Relaxed structures from a DFT study of a Si dangling bond (backed by two N and one O) near the interface of Si4O5N2 on Si(001)

They can include metastable forms and reference structures, such as a clean host or a free molecule. Learned potentials proposed many of the starting structures, and made any amorphous part.

A reaction's end (FH6N22O54Si154, net moment 1 μB), relaxed in r2SCAN:
237
Lattice="11.5491 0 0 0 11.5491 0 -0.5436 -0.5228 28.8671" pbc="T T T"
O 10.905 7.301 0.163
O 0.392 11.347 0.303
O 3.301 11.317 0.33
Si 10.297 11.418 0.498
Si 9.294 3.846 0.571
O 5.143 6.02 0.593
Si 4.943 11.243 0.635
Si 2.192 3.558 0.653
Si 4.563 7.531 0.655
Si 5.189 3.282 0.827
Si 9.46 7.449 1.004
Si 2.265 7.584 1.02
Si 1.842 11.347 1.123
Si 9.557 1.789 1.809
O 5.552 8.067 1.836
Si 5.465 5.233 2.038
Si 1.787 5.521 2.025
Si 9.545 9.579 1.96
Si 5.481 1.455 2.135
Si 1.834 1.825 2.231
Si 9.374 5.517 2.23
Si 5.528 9.655 2.293
Si 1.812 9.419 2.382
Si 7.58 1.718 3.262
Si 11.348 1.857 3.41
Si 7.385 5.602 3.417
Si 11.398 5.556 3.429
Si 7.611 9.649 3.392
Si 3.644 5.557 3.507
Si 11.331 9.452 3.514
Si 3.693 1.721 3.63
Si 3.682 9.56 3.743
Si 7.492 3.646 4.734
Si 7.494 7.606 4.706
Si 7.578 -0.068 4.818
Si 11.35 7.496 4.813
Si 11.357 11.446 4.782
Si 3.694 3.682 4.915
Si 11.373 3.699 4.86
Si 3.692 7.507 4.877
Si 3.636 11.444 5.051
Si 9.402 7.528 6.138
Si 9.473 -0.109 6.192
Si 1.741 3.679 6.236
Si 5.64 3.669 6.215
Si 9.41 3.697 6.163
Si 1.729 7.53 6.188
Si 5.636 7.552 6.185
Si 5.653 11.424 6.221
Si 1.662 11.432 6.253
Si 9.415 5.626 7.541
Si 1.704 9.472 7.534
Si 9.44 9.476 7.509
Si 1.72 1.778 7.612
Si 5.623 1.764 7.593
Si 9.451 1.79 7.571
Si 1.74 5.624 7.578
Si 5.646 5.623 7.552
Si 5.614 9.479 7.551
Si 3.676 1.751 8.92
Si 7.533 1.757 8.944
Si 3.695 5.631 8.914
Si 11.351 5.628 8.926
Si 3.645 9.494 8.869
Si 7.534 9.488 8.909
Si 11.354 9.483 8.903
Si 11.361 1.777 8.959
Si 7.53 5.627 8.95
Si -0.177 -0.164 10.311
Si 3.658 -0.17 10.282
Si 7.522 -0.162 10.32
Si -0.177 3.693 10.295
Si 3.684 3.675 10.259
Si 7.52 3.679 10.277
Si -0.176 7.585 10.271
Si 3.658 7.595 10.252
Si 7.53 7.581 10.28
Si 9.436 3.643 11.619
Si 1.771 3.657 11.634
Si 5.596 3.683 11.629
Si 9.462 7.607 11.628
Si 5.58 7.659 11.608
Si 1.763 -0.172 11.685
Si 5.563 -0.162 11.662
Si 9.454 -0.157 11.682
Si 1.747 7.559 11.653
Si 9.479 5.614 12.841
Si 5.535 5.694 12.847
Si 5.562 1.756 13.017
Si 1.756 5.586 12.96
Si 1.748 1.754 13.057
Si 9.444 1.758 13.056
Si 1.803 9.461 13.079
Si 5.615 9.522 13.111
Si 9.45 9.494 13.076
Si 7.514 5.775 14.04
Si -0.213 5.439 14.245
Si 3.692 5.669 14.309
Si -0.18 1.709 14.438
Si 7.48 1.723 14.381
Si 3.674 1.81 14.44
Si -0.151 9.422 14.401
Si 3.713 9.457 14.527
Si 7.557 9.622 14.515
Si 7.326 3.858 15.283
Si -0.121 7.363 15.526
Si 7.531 7.546 15.592
Si -0.173 -0.233 15.812
Si 3.739 -0.105 15.82
Si -0.265 3.613 15.83
Si 3.608 3.805 15.751
Si 3.733 7.47 15.872
Si 7.627 -0.017 16.057
Si 9.066 3.854 16.744
Si 5.622 4.441 16.799
Si 9.491 7.075 16.77
Si 5.779 6.793 16.945
Si 1.686 6.879 16.93
Si 1.757 0.172 17.039
H 1.742 1.67 17.052
Si 1.695 4.371 17.066
Si 5.586 -0.042 17.312
N 9.288 5.422 17.412
Si 9.69 -0.035 17.474
O 8.301 2.751 17.77
O 1.383 7.848 18.233
O 5.364 10.11 18.223
O 6.044 3.949 18.346
N 5.65 1.337 18.434
N 9.788 7.625 18.408
O 10.243 1.122 18.534
O 6.276 6.966 18.507
O 9.493 10.23 18.451
Si 6.903 2.594 18.604
O 1.956 3.709 18.553
Si 9.705 5.999 18.946
Si 1.843 -0.057 19.38
Si 9.402 8.93 19.406
O 11.133 5.434 19.464
Si 4.421 9.938 19.55
O 3.418 8.662 19.59
N 3.559 -0.111 19.659
Si 1.802 8.369 19.697
Si 4.539 1.327 19.801
Si 7.14 7.056 19.878
Si 10.865 1.32 20.04
N 1.044 1.48 19.963
Si 1.916 3.036 20.032
N 7.804 8.664 19.982
O 7.418 2.318 20.105
N 8.487 5.925 20.122
N 1.181 9.984 20.062
N 3.488 2.536 20.551
O 1.353 7.096 20.683
O 7.559 -0.299 20.79
Si 0.441 5.694 20.825
O 10.367 9.018 20.761
O 5.424 9.698 20.823
O 10.591 -0.014 20.903
O 10.152 2.502 20.899
H 6.149 6.849 20.935
O 1.322 4.289 20.981
Si 7.058 9.739 21.053
Si 7.054 1.19 21.234
Si -0.111 10.191 21.186
N 5.374 1.182 21.342
Si 9.011 5.646 21.733
N 10.745 5.871 22.034
Si 3.881 1.631 22.098
O 8.616 4.155 22.217
Si 9.255 2.676 22.265
H 4.798 10.038 22.295
O 8.008 1.643 22.454
O 8.09 6.692 22.558
O 7.344 9.263 22.582
O 0.525 10.377 22.672
F 4.577 10.343 23.161
Si 7.228 7.819 23.321
O 5.636 7.45 23.362
O 10.168 2.47 23.57
O 4.012 2.058 23.674
Si 10.958 6.172 23.724
H 1.234 4.717 23.76
O 10.798 7.758 24.071
Si 0.993 10.912 24.16
O 2.474 0.005 24.346
H 7.075 4.381 24.338
N 0.86 5.475 24.317
O 3.208 8.068 24.343
O 9.642 5.545 24.459
O 0.01 0.551 24.625
Si 4.7 7.523 24.686
Si 3.578 1.053 24.925
Si 10.466 1.682 24.948
N 7.829 7.756 24.923
N 0.874 9.504 25.126
N 7.109 4.953 25.17
Si 8.379 6.091 25.321
Si 10.9 8.772 25.343
O 4.605 6.028 25.359
O 9.778 9.93 25.426
O 4.88 0.286 25.489
Si 2.189 8.515 25.543
O 9.182 0.942 25.606
N 5.371 8.614 25.833
O 10.991 2.795 25.983
Si 1.344 5.567 25.975
Si 7.049 8.838 26.04
N 7.26 10.56 26.032
O 3.002 1.983 26.123
Si 5.729 5.147 26.164
O 1.788 7.099 26.23
Si 8.887 11.029 26.241
O 2.479 4.5 26.414
O 2.957 9.399 26.646
Si 5.925 -0.077 26.681
O 10.865 7.93 26.719
N 5.095 3.675 26.795
N 8.862 6.161 26.946
Si 3.396 3.3 27.014
N -0.004 5.267 27.012
Si 4.444 9.103 27.178
O 6.497 1.297 27.331
Si -0.402 3.627 27.352
O 6.285 6.039 27.415
Si 10.45 6.524 27.425
O 7.451 8.386 27.556
O 9.226 11.02 27.832
Si 6.076 2.759 27.933
Si 7.617 6.799 27.949
N 5.104 10.527 27.903
O 0.717 2.84 28.2
O 4.347 7.887 28.222
O 9.884 3.604 28.327
O 7.425 3.461 28.484
H 1.202 7.307 28.533
N 3.186 2.988 28.73

A reaction's end (FH6N22O54Si154, net moment 1 μB), relaxed in r2SCAN:
237
Lattice="11.5491 0 0 0 11.5491 0 -0.5436 -0.5228 28.8671" pbc="T T T"
O 10.903 7.285 0.164
O 3.298 11.329 0.325
O 0.39 11.354 0.3
Si 10.295 11.42 0.5
Si 9.292 3.843 0.569
O 5.146 6.027 0.594
Si 4.94 11.255 0.625
Si 2.187 3.561 0.657
Si 4.568 7.537 0.654
Si 5.188 3.285 0.829
Si 9.459 7.447 1.004
Si 2.266 7.59 1.011
Si 1.84 11.354 1.121
Si 9.553 1.79 1.812
O 5.542 8.072 1.847
Si 5.465 5.237 2.039
Si 1.785 5.529 2.021
Si 9.546 9.58 1.958
Si 5.478 1.458 2.137
Si 1.83 1.829 2.234
Si 9.372 5.516 2.228
Si 5.526 9.666 2.288
Si 1.811 9.424 2.376
Si 7.576 1.722 3.264
Si 11.345 1.861 3.412
Si 7.383 5.604 3.418
Si 11.396 5.562 3.428
Si 7.61 9.654 3.389
Si 3.641 5.563 3.505
Si 11.332 9.457 3.512
Si 3.689 1.726 3.632
Si 3.68 9.57 3.739
Si 7.488 3.65 4.736
Si 7.49 7.611 4.704
Si 7.574 -0.065 4.818
Si 11.347 7.501 4.812
Si 11.354 11.449 4.782
Si 3.69 3.689 4.915
Si 11.37 3.705 4.859
Si 3.689 7.516 4.873
Si 3.632 11.45 5.053
Si 9.398 7.535 6.136
Si 9.469 -0.104 6.193
Si 1.737 3.685 6.237
Si 5.635 3.674 6.216
Si 9.406 3.703 6.163
Si 1.726 7.537 6.186
Si 5.632 7.558 6.183
Si 5.649 11.428 6.221
Si 1.657 -0.111 6.254
Si 9.409 5.632 7.54
Si 1.699 9.477 7.536
Si 9.435 9.481 7.51
Si 1.714 1.784 7.613
Si 5.617 1.769 7.594
Si 9.446 1.795 7.571
Si 1.736 5.631 7.577
Si 5.639 5.629 7.552
Si 5.608 9.484 7.552
Si 3.67 1.757 8.922
Si 7.527 1.763 8.944
Si 3.689 5.637 8.915
Si 7.524 5.634 8.949
Si 11.345 5.635 8.925
Si 3.639 9.499 8.871
Si 7.529 9.493 8.91
Si 11.348 9.488 8.904
Si 11.355 1.784 8.96
Si -0.184 -0.157 10.312
Si 3.65 -0.164 10.284
Si 7.515 -0.156 10.32
Si -0.184 3.701 10.295
Si 3.676 3.682 10.261
Si 7.512 3.686 10.276
Si -0.183 7.59 10.273
Si 3.652 7.6 10.254
Si 7.523 7.586 10.28
Si 1.762 3.664 11.636
Si 5.588 3.691 11.63
Si 9.428 3.651 11.618
Si 9.454 7.61 11.63
Si 5.575 7.665 11.61
Si 1.754 -0.166 11.687
Si 5.556 -0.155 11.663
Si 9.447 -0.15 11.683
Si 1.739 7.564 11.655
Si 9.471 5.619 12.845
Si 5.529 5.701 12.85
Si 5.553 1.764 13.018
Si 1.746 5.593 12.964
Si 1.736 1.761 13.06
Si 9.434 1.767 13.055
Si 1.795 9.467 13.08
Si 5.606 9.528 13.111
Si 9.439 9.499 13.075
Si 7.508 5.78 14.048
Si -0.223 5.443 14.252
Si 3.685 5.681 14.31
Si -0.194 1.715 14.442
Si 7.472 1.731 14.382
Si 3.664 1.817 14.438
Si -0.162 9.425 14.398
Si 3.704 9.465 14.529
Si 7.547 9.63 14.516
Si 7.32 3.863 15.292
Si -0.136 7.37 15.529
Si 7.52 7.555 15.595
Si 3.602 3.814 15.746
Si -0.198 -0.232 15.809
Si 3.722 -0.095 15.82
Si -0.273 3.617 15.841
Si 3.723 7.481 15.877
Si 7.613 -0.008 16.056
Si 9.058 3.863 16.756
Si 5.611 4.451 16.803
Si 9.478 7.09 16.78
Si 1.672 6.887 16.931
Si 1.731 0.175 17.026
H 1.718 1.674 17.041
Si 5.77 6.804 16.952
Si 1.696 4.38 17.067
Si 5.574 -0.04 17.309
N 9.278 5.434 17.415
Si 9.669 -0.039 17.48
O 8.296 2.771 17.797
O 1.351 7.849 18.233
O 5.372 10.103 18.199
N 5.649 1.344 18.436
O 6.025 3.958 18.353
N 9.765 7.637 18.42
O 10.225 1.116 18.538
O 6.272 6.977 18.511
O 9.46 10.235 18.464
Si 6.89 2.607 18.617
O 1.99 3.722 18.553
Si 9.692 6.009 18.951
Si 1.834 -0.054 19.362
Si 9.379 8.938 19.428
O 11.123 5.442 19.462
O 3.406 8.665 19.547
Si 4.422 9.935 19.533
N 3.558 -0.106 19.564
Si 1.797 8.377 19.689
Si 4.53 1.307 19.786
N 1.033 1.498 19.934
Si 7.127 7.061 19.889
Si 10.859 1.324 20.038
Si 1.909 3.043 20.027
N 7.79 8.664 20.02
O 7.374 2.33 20.128
N 8.474 5.922 20.126
N 1.182 9.992 20.066
N 3.475 2.524 20.575
O 1.348 7.102 20.681
O 7.544 -0.3 20.811
Si 0.434 5.704 20.821
O 10.363 9.031 20.768
O 5.398 9.706 20.803
O 10.609 -0.001 20.922
O 10.129 2.501 20.893
H 6.132 6.831 20.938
O 1.316 4.295 20.976
Si 7.001 9.743 21.07
Si 7.034 1.183 21.247
Si -0.106 10.193 21.196
N 5.348 1.136 21.358
Si 9.001 5.646 21.734
N 10.737 5.869 22.032
F 2.789 0.484 22.058
Si 3.888 1.651 22.067
H 5.57 4.227 22.083
O 8.611 4.157 22.227
Si 9.242 2.673 22.265
O 7.984 1.652 22.466
O 8.084 6.696 22.56
O 7.297 9.272 22.606
O 0.519 10.348 22.693
Si 7.214 7.818 23.322
O 5.626 7.43 23.371
O 3.905 2.026 23.641
O 10.169 2.453 23.56
H 1.228 4.713 23.747
Si 10.947 6.162 23.722
O 10.784 7.745 24.074
Si 1.002 10.883 24.177
H 7.057 4.386 24.333
N 0.849 5.462 24.311
O 3.213 8.096 24.346
O 2.505 -0.099 24.463
O 9.632 5.534 24.459
O 0.049 0.559 24.616
Si 4.694 7.518 24.693
Si 3.567 1.03 24.938
Si 10.483 1.672 24.937
N 7.823 7.752 24.923
N 0.862 9.48 25.143
N 7.095 4.955 25.167
Si 8.371 6.087 25.319
Si 10.89 8.753 25.348
O 4.924 0.293 25.423
O 4.587 6.032 25.377
O 9.776 9.917 25.432
O 9.203 0.927 25.597
Si 2.183 8.504 25.556
N 5.368 8.627 25.824
O 11.001 2.787 25.975
Si 1.337 5.549 25.967
Si 7.05 8.837 26.038
N 7.266 10.559 26.027
O 3.027 1.96 26.144
Si 5.721 5.15 26.168
O 1.797 7.075 26.222
Si 8.894 11.023 26.241
O 2.467 4.473 26.397
Si 5.931 -0.071 26.66
O 10.863 7.912 26.724
O 2.947 9.374 26.672
N 5.089 3.678 26.798
N 8.856 6.154 26.945
Si 3.396 3.296 27.021
N -0.008 5.254 27.01
Si 4.447 9.107 27.178
O 6.492 1.305 27.312
Si -0.403 3.614 27.348
O 6.281 6.041 27.416
Si 10.445 6.507 27.427
O 7.447 8.386 27.555
O 9.221 11.021 27.834
Si 6.072 2.76 27.933
Si 7.614 6.799 27.949
N 5.091 10.548 27.882
O 0.715 2.832 28.203
O 4.382 7.895 28.229
O 9.877 3.587 28.316
O 7.42 3.461 28.486
H 1.198 7.312 28.525
N 3.182 2.994 28.735

A reaction's end (FH6N22O54Si154, net moment 1 μB), relaxed in r2SCAN:
237
Lattice="11.5491 0 0 0 11.5491 0 -0.5436 -0.5228 28.8671" pbc="T T T"
O 10.914 7.29 0.167
O 0.393 11.347 0.295
O 3.301 11.317 0.314
Si 10.298 11.415 0.49
Si 2.212 3.541 0.636
Si 9.291 3.839 0.571
O 5.141 6.017 0.582
Si 4.571 7.531 0.644
Si 4.945 11.248 0.604
Si 5.2 3.272 0.797
Si 9.467 7.441 1.002
Si 2.271 7.582 1.003
Si 1.844 11.345 1.112
Si 9.56 1.784 1.807
O 5.553 8.066 1.831
Si 5.464 5.223 2.022
Si 1.797 5.515 2.006
Si 9.549 9.575 1.954
Si 5.487 1.452 2.119
Si 1.842 1.821 2.225
Si 9.365 5.511 2.23
Si 5.534 9.66 2.271
Si 1.816 9.416 2.369
Si 7.581 1.716 3.257
Si 11.355 1.856 3.404
Si 7.377 5.601 3.414
Si 11.402 5.551 3.415
Si 7.613 9.649 3.383
Si 3.646 5.554 3.497
Si 11.336 9.451 3.506
Si 3.701 1.719 3.622
Si 3.688 9.563 3.728
Si 7.492 3.646 4.731
Si 7.492 7.607 4.701
Si 7.58 -0.07 4.813
Si 11.353 7.492 4.803
Si 11.362 11.445 4.776
Si 3.698 3.682 4.91
Si 11.377 3.7 4.854
Si 3.697 7.51 4.866
Si 3.642 11.443 5.044
Si 9.405 7.529 6.131
Si 9.476 -0.107 6.188
Si 1.744 3.681 6.233
Si 5.641 3.671 6.215
Si 9.412 3.699 6.16
Si 1.733 7.532 6.18
Si 5.636 7.555 6.184
Si 1.666 11.434 6.247
Si 5.656 11.425 6.219
Si 9.417 5.629 7.54
Si 1.706 9.474 7.53
Si 9.443 9.477 7.506
Si 1.721 1.78 7.61
Si 5.623 1.765 7.593
Si 9.452 1.792 7.569
Si 1.743 5.628 7.576
Si 5.647 5.626 7.553
Si 5.615 9.482 7.551
Si 3.676 1.754 8.921
Si 7.535 1.761 8.944
Si 3.696 5.636 8.916
Si 11.352 5.633 8.929
Si 3.645 9.499 8.868
Si 7.537 9.492 8.909
Si 11.356 9.487 8.902
Si 11.363 1.78 8.959
Si 7.533 5.632 8.953
Si -0.176 -0.16 10.315
Si 3.657 -0.166 10.285
Si 7.523 -0.158 10.323
Si -0.176 3.697 10.299
Si 3.683 3.679 10.261
Si 7.522 3.683 10.281
Si -0.175 7.592 10.276
Si 3.658 7.602 10.253
Si 7.531 7.589 10.285
Si 9.437 3.645 11.628
Si 1.771 3.662 11.64
Si 5.595 3.689 11.632
Si 9.462 7.617 11.636
Si 5.579 7.671 11.611
Si 1.763 -0.167 11.691
Si 5.562 -0.155 11.666
Si 9.455 -0.151 11.689
Si 1.749 7.567 11.659
Si 9.478 5.622 12.845
Si 5.53 5.704 12.844
Si 5.562 1.762 13.024
Si 1.756 5.593 12.965
Si 1.75 1.758 13.066
Si 9.443 1.759 13.07
Si 1.806 9.47 13.09
Si 5.613 9.533 13.121
Si 9.448 9.505 13.091
Si 7.508 5.787 14.037
Si -0.214 5.45 14.251
Si 3.694 5.681 14.315
Si 7.475 1.728 14.396
Si -0.148 9.431 14.415
Si -0.176 1.71 14.453
Si 3.676 1.817 14.45
Si 3.714 9.471 14.545
Si 7.55 9.637 14.533
Si 7.319 3.873 15.28
Si -0.129 7.371 15.539
Si 7.518 7.552 15.594
Si -0.161 -0.231 15.838
Si 3.751 -0.088 15.847
Si -0.268 3.624 15.832
Si 3.612 3.816 15.756
Si 3.732 7.479 15.883
Si 7.61 -0.003 16.09
Si 9.059 3.865 16.738
Si 5.626 4.442 16.814
Si 9.475 7.086 16.775
Si 1.682 6.896 16.942
Si 5.775 6.796 16.958
Si 1.772 0.194 17.07
H 1.738 1.69 17.081
Si 1.694 4.388 17.059
Si 5.569 -0.031 17.382
N 9.28 5.429 17.42
Si 9.689 -0.018 17.483
O 8.284 2.729 17.723
O 1.381 7.864 18.246
O 5.308 10.125 18.276
O 6.055 3.935 18.356
N 9.754 7.647 18.413
O 10.286 1.153 18.522
N 5.632 1.325 18.524
O 1.96 3.708 18.542
O 6.275 6.972 18.517
O 9.464 10.266 18.481
Si 6.91 2.573 18.609
Si 9.694 6.017 18.951
Si 1.868 -0.05 19.415
Si 9.364 8.95 19.419
O 11.133 5.47 19.463
O 3.401 8.677 19.63
Si 4.417 9.942 19.645
Si 1.79 8.394 19.712
N 3.555 -0.103 19.803
Si 4.534 1.312 19.937
Si 7.128 7.06 19.896
Si 10.877 1.357 20.032
N 1.08 1.511 20.032
Si 1.963 3.11 20.044
N 7.78 8.669 20.017
O 7.542 2.301 20.067
N 8.48 5.926 20.129
N 1.16 10.007 20.07
N 3.52 2.606 20.579
O 1.329 7.139 20.705
O 7.544 -0.306 20.808
Si 0.436 5.733 20.828
O 10.339 9.045 20.766
O 10.593 0.026 20.892
O 10.216 2.552 20.907
H 6.135 6.829 20.945
O 5.414 9.703 20.889
O 1.359 4.358 20.965
Si 7.023 9.739 21.102
Si 7.148 1.212 21.219
Si -0.139 10.21 21.186
N 5.477 1.349 21.399
H 1.212 1.54 21.702
Si 9.011 5.646 21.736
N 10.741 5.872 22.034
Si 4.442 2.546 22.124
O 8.638 4.152 22.232
Si 9.324 2.693 22.284
O 8.102 1.633 22.444
F 1.299 1.796 22.627
O 8.095 6.691 22.561
O 7.357 9.271 22.626
O 0.474 10.394 22.678
Si 7.24 7.814 23.332
O 5.651 7.436 23.361
O 3.918 1.996 23.561
O 10.219 2.464 23.592
Si 10.957 6.151 23.727
H 1.11 4.581 23.798
O 10.805 7.732 24.083
Si 1 10.903 24.158
O 2.531 -0.108 24.284
H 7.081 4.378 24.331
N 0.854 5.426 24.297
O 3.234 8.088 24.315
O 9.639 5.523 24.457
O 0.054 0.524 24.735
Si 4.71 7.51 24.677
Si 3.585 1.012 24.824
N 7.839 7.739 24.932
Si 10.497 1.665 24.967
N 0.881 9.479 25.105
N 7.111 4.945 25.167
Si 8.386 6.077 25.325
Si 10.911 8.756 25.346
O 4.918 0.253 25.366
O 4.603 6.023 25.36
O 9.785 9.908 25.431
Si 2.196 8.494 25.516
O 9.189 0.925 25.585
N 5.377 8.611 25.817
Si 1.348 5.53 25.95
O 10.969 2.794 26.008
Si 7.058 8.825 26.04
N 7.269 10.544 26.014
O 3.045 1.927 26.062
Si 5.73 5.138 26.157
O 1.805 7.062 26.175
Si 8.895 11.017 26.231
O 2.471 4.443 26.373
Si 5.917 -0.087 26.616
O 2.951 9.361 26.642
O 10.887 7.919 26.727
N 5.096 3.661 26.768
N 8.875 6.152 26.948
Si 3.402 3.25 26.967
N 0.015 5.257 27.018
Si 4.446 9.096 27.161
O 6.477 1.29 27.266
Si -0.395 3.624 27.369
O 6.294 6.022 27.412
Si 10.466 6.513 27.429
O 7.447 8.375 27.559
O 9.222 11.018 27.826
Si 6.084 2.743 27.9
Si 7.624 6.787 27.948
N 5.086 10.542 27.856
O 0.721 2.814 28.198
O 4.376 7.887 28.215
O 7.447 3.424 28.444
O 9.91 3.633 28.369
H 1.211 7.306 28.514
N 3.196 2.953 28.692

A reaction's end (FH6N22O54Si154, net moment 1 μB), relaxed in r2SCAN:
237
Lattice="11.5491 0 0 0 11.5491 0 -0.5436 -0.5228 28.8671" pbc="T T T"
O 10.915 7.298 0.16
O 0.392 11.342 0.292
O 3.301 11.313 0.322
Si 10.298 11.419 0.489
Si 2.194 3.545 0.634
Si 9.295 3.839 0.575
O 5.146 6.015 0.59
Si 4.943 11.239 0.629
Si 4.565 7.524 0.653
Si 5.197 3.276 0.819
Si 9.471 7.442 1.002
Si 2.266 7.578 1.013
Si 1.841 11.341 1.115
Si 9.558 1.784 1.81
O 5.551 8.063 1.834
Si 5.466 5.226 2.035
Si 1.784 5.513 2.01
Si 9.545 9.577 1.952
Si 5.482 1.45 2.13
Si 1.832 1.821 2.221
Si 9.368 5.513 2.231
Si 5.527 9.652 2.288
Si 1.811 9.414 2.375
Si 7.579 1.715 3.261
Si 11.351 1.854 3.407
Si 7.38 5.602 3.419
Si 11.397 5.551 3.423
Si 7.611 9.647 3.387
Si 3.639 5.551 3.498
Si 11.33 9.451 3.507
Si 3.691 1.718 3.623
Si 3.68 9.557 3.738
Si 7.491 3.645 4.733
Si 7.492 7.607 4.705
Si 7.578 -0.071 4.816
Si 11.348 7.493 4.806
Si 11.358 11.443 4.779
Si 3.693 3.679 4.911
Si 11.373 3.697 4.857
Si 3.69 7.504 4.87
Si 3.635 11.443 5.047
Si 9.402 7.528 6.134
Si 9.473 -0.109 6.191
Si 1.74 3.679 6.234
Si 5.638 3.668 6.213
Si 9.41 3.696 6.161
Si 1.728 7.529 6.183
Si 5.632 7.552 6.182
Si 5.652 11.423 6.218
Si 1.662 11.431 6.251
Si 9.415 5.626 7.539
Si 1.704 9.472 7.533
Si 5.611 9.479 7.55
Si 9.441 9.476 7.508
Si 1.719 1.778 7.611
Si 5.621 1.764 7.592
Si 9.451 1.79 7.57
Si 1.739 5.625 7.576
Si 5.644 5.623 7.55
Si 3.675 1.753 8.92
Si 7.532 1.759 8.943
Si 3.693 5.632 8.914
Si 7.529 5.629 8.948
Si 11.35 5.63 8.926
Si 3.643 9.496 8.869
Si 7.534 9.489 8.907
Si 11.353 9.484 8.903
Si 11.361 1.779 8.959
Si -0.177 -0.161 10.312
Si 3.656 -0.168 10.283
Si 7.521 -0.16 10.319
Si -0.177 3.696 10.296
Si 3.681 3.678 10.26
Si 7.52 3.682 10.276
Si -0.176 7.587 10.273
Si 3.658 7.597 10.252
Si 7.529 7.584 10.279
Si 9.435 3.646 11.62
Si 1.769 3.661 11.638
Si 5.595 3.688 11.628
Si 9.46 7.609 11.629
Si 5.581 7.664 11.608
Si 1.762 -0.168 11.689
Si 5.562 -0.157 11.661
Si 9.454 -0.153 11.683
Si 1.747 7.562 11.655
Si 9.478 5.617 12.844
Si 5.535 5.699 12.846
Si 5.561 1.762 13.017
Si 1.755 5.591 12.965
Si 1.746 1.758 13.063
Si 9.443 1.762 13.059
Si 1.804 9.465 13.082
Si 5.613 9.527 13.111
Si 9.448 9.498 13.077
Si 7.512 5.779 14.043
Si -0.215 5.445 14.251
Si 3.696 5.679 14.311
Si -0.184 1.712 14.447
Si 7.477 1.73 14.383
Si 3.675 1.816 14.442
Si -0.151 9.424 14.401
Si 3.715 9.465 14.532
Si 7.553 9.63 14.515
Si 7.327 3.864 15.29
Si -0.127 7.37 15.532
Si 7.522 7.554 15.59
Si 3.615 3.814 15.75
Si -0.175 -0.236 15.818
Si 3.742 -0.096 15.826
Si -0.263 3.621 15.837
Si 3.733 7.478 15.878
Si 7.619 -0.009 16.06
Si 9.068 3.868 16.749
Si 5.626 4.447 16.812
Si 9.48 7.094 16.774
Si 1.682 6.891 16.936
Si 1.757 0.179 17.039
H 1.734 1.676 17.04
Si 5.778 6.801 16.955
Si 1.705 4.38 17.065
Si 5.584 -0.035 17.328
N 9.279 5.439 17.413
Si 9.681 -0.032 17.474
O 8.309 2.765 17.781
O 1.37 7.865 18.233
O 5.356 10.123 18.235
N 5.659 1.347 18.448
O 6.051 3.956 18.359
N 9.755 7.648 18.415
O 10.25 1.133 18.521
O 1.99 3.7 18.538
O 6.282 6.978 18.513
O 9.457 10.252 18.47
Si 6.913 2.6 18.617
Si 9.691 6.019 18.947
Si 1.852 -0.037 19.38
Si 9.373 8.949 19.425
O 11.129 5.47 19.451
O 3.409 8.682 19.58
Si 4.426 9.951 19.581
N 3.562 -0.091 19.665
Si 1.799 8.396 19.693
Si 4.546 1.336 19.816
Si 7.131 7.061 19.895
Si 10.879 1.338 20.02
N 1.052 1.502 19.953
Si 1.931 3.057 20.033
N 7.79 8.666 20.026
O 7.44 2.314 20.116
N 8.482 5.922 20.131
N 1.177 10.01 20.064
N 3.495 2.549 20.569
O 1.344 7.132 20.686
O 7.562 -0.305 20.828
Si 0.446 5.726 20.807
O 10.358 9.045 20.766
O 5.41 9.709 20.841
O 10.592 0.018 20.901
O 10.174 2.529 20.885
O 1.339 4.339 20.931
H 6.137 6.83 20.943
Si 7.015 9.742 21.089
Si 7.065 1.188 21.246
Si -0.118 10.216 21.182
N 5.387 1.2 21.357
Si 9.021 5.649 21.735
N 10.753 5.873 22.029
Si 3.888 1.645 22.107
Si 9.272 2.673 22.245
O 8.648 4.155 22.246
O 8.034 1.647 22.465
O 8.098 6.689 22.565
O 7.325 9.268 22.621
O 0.502 10.41 22.679
H 0.351 2.625 23.141
F 1.297 2.694 23.161
Si 7.232 7.812 23.328
O 5.645 7.424 23.37
O 10.265 2.409 23.52
O 4.057 2.053 23.687
Si 10.971 6.172 23.718
H 1.239 4.701 23.763
O 10.801 7.758 24.062
Si 1.011 10.906 24.163
O 2.517 -0.035 24.306
H 7.07 4.389 24.324
N 0.87 5.474 24.308
O 3.231 8.086 24.333
O 9.657 5.539 24.458
O 0.048 0.538 24.708
Si 4.709 7.503 24.689
Si 3.593 1.04 24.91
N 7.838 7.742 24.929
Si 10.471 1.651 24.967
N 0.888 9.49 25.115
N 7.117 4.944 25.167
Si 8.391 6.08 25.32
Si 10.911 8.764 25.337
O 4.892 0.228 25.44
O 4.605 6.016 25.367
O 9.79 9.921 25.427
Si 2.202 8.504 25.538
O 9.159 0.921 25.556
N 5.377 8.604 25.829
O 10.925 2.804 25.984
Si 1.356 5.554 25.962
Si 7.056 8.818 26.044
N 7.264 10.54 26.028
O 3.03 1.94 26.134
Si 5.737 5.135 26.163
O 1.816 7.083 26.219
Si 8.886 11.014 26.23
O 2.48 4.469 26.391
O 2.962 9.388 26.646
Si 5.922 -0.098 26.663
O 10.882 7.918 26.711
N 5.1 3.663 26.788
N 8.874 6.148 26.945
Si 3.403 3.28 27.004
N 0.011 5.26 27.009
Si 4.449 9.092 27.176
O 6.482 1.285 27.299
Si -0.401 3.628 27.355
O 6.296 6.023 27.416
Si 10.463 6.516 27.423
O 7.455 8.371 27.561
O 9.233 11.043 27.819
Si 6.083 2.744 27.921
N 5.103 10.52 27.894
Si 7.628 6.783 27.95
O 0.731 2.819 28.167
O 4.357 7.874 28.216
O 9.916 3.624 28.369
O 7.45 3.428 28.453
H 1.209 7.306 28.524
N 3.193 2.98 28.722
